Relaxed surfaces of NaIr2O6 (P-31m)

Miller indices refer to the conventional cell with roughly a = 5.2 Å, c = 5.1 Å. A slab's termination, or an adsorbate's site, needn't be the most stable one. Unless it was free, the lattice is the bulk crystal's, which may come from another functional.

A (0001) slab (16 Ir, 8 Na and 48 O atoms), relaxed in r2SCAN:
72
Lattice="5.2486 0 0 0 9.0908 0 0 0 34.4018" pbc="T T F"
Na 5.245 0 7.883
O 3.203 0 8.842
O 1.021 1.76 8.848
O 1.021 7.331 8.848
O 3.665 2.73 8.852
O 0.541 4.545 8.859
O 3.665 6.361 8.852
Ir 2.627 1.524 9.909
Ir 5.245 3.037 9.894
Ir 5.245 6.053 9.894
Ir 2.627 7.567 9.909
O 1.983 0 10.91
O 4.259 1.725 10.926
O 1.626 2.825 10.915
O 4.614 4.545 10.924
O 1.626 6.266 10.915
O 4.259 7.365 10.926
Na 0 0 12.349
Na 2.624 4.545 12.332
O 3.233 0 13.734
O 1.007 1.744 13.735
O 3.63 2.803 13.736
O 0.611 4.545 13.736
O 3.63 6.288 13.736
O 1.007 7.347 13.735
Ir 2.624 1.515 14.764
Ir 0 3.031 14.764
Ir 0 6.06 14.764
Ir 2.624 7.576 14.764
O 2.01 0 15.791
O 4.243 1.741 15.791
O 1.618 2.804 15.792
O 4.635 4.545 15.793
O 1.618 6.287 15.792
O 4.243 7.35 15.791
Na 0 0 17.201
Na 2.624 4.545 17.201
O 3.238 0 18.61
O 1.006 1.741 18.61
O 3.63 2.805 18.611
O 0.614 4.545 18.611
O 3.63 6.286 18.611
O 1.006 7.35 18.61
Ir 2.625 1.515 19.638
Ir 0 3.03 19.638
Ir 0 6.061 19.638
Ir 2.625 7.576 19.638
O 2.013 0 20.667
O 4.243 1.742 20.666
O 1.618 2.801 20.667
O 4.64 4.545 20.668
O 1.618 6.289 20.667
O 4.243 7.348 20.666
Na 0.001 0 22.07
Na 2.624 4.545 22.054
O 3.258 0 23.478
O 0.998 1.72 23.487
O 3.614 2.82 23.477
O 0.641 4.545 23.492
O 3.614 6.271 23.477
O 0.998 7.371 23.487
Ir 2.628 1.508 24.508
Ir 5.246 3.022 24.493
Ir 5.246 6.069 24.493
Ir 2.628 7.583 24.508
O 2.083 0 25.543
O 4.207 1.816 25.55
O 4.207 7.275 25.55
O 1.603 2.785 25.554
O 4.67 4.545 25.56
O 1.603 6.306 25.554
Na 2.628 4.545 26.519

A (0001) slab (8 Ir, 4 Na and 24 O atoms, net moment 0.6 μB), relaxed in r2SCAN with the first 18 atoms held:
36
Lattice="5.2486 0 0 -2.6243 4.5454 0 0 0 32.9806" pbc="T T F"
O 3.239 0 12.305
O 1.005 1.74 12.305
O -1.62 2.805 12.305
Ir 2.624 1.515 13.332
Ir 0 3.03 13.332
O 2.01 0 14.359
O -1.005 1.74 14.359
O 1.62 2.805 14.359
Na 0 0 15.78
O 3.239 0 17.201
O 1.005 1.74 17.201
O -1.62 2.805 17.201
Ir 2.624 1.515 18.227
Ir 0 3.03 18.227
O 2.01 0 19.254
O -1.005 1.74 19.254
O 1.62 2.805 19.254
Na 0 0 20.675
O 3.196 0 7.432
O 1.027 1.778 7.432
O -1.598 2.767 7.432
Ir 2.624 1.515 8.434
Ir 0 3.03 8.434
O 2.006 0 9.479
O -1.003 1.737 9.479
O 1.621 2.808 9.479
Na 0 0 10.858
O 3.297 0 22.135
O 0.976 1.69 22.135
O -1.648 2.855 22.135
Ir 2.624 1.515 23.127
Ir 0 3.03 23.127
O 2.078 0 24.225
O -1.039 1.799 24.225
O 1.585 2.746 24.225
Na 0 0 24.985
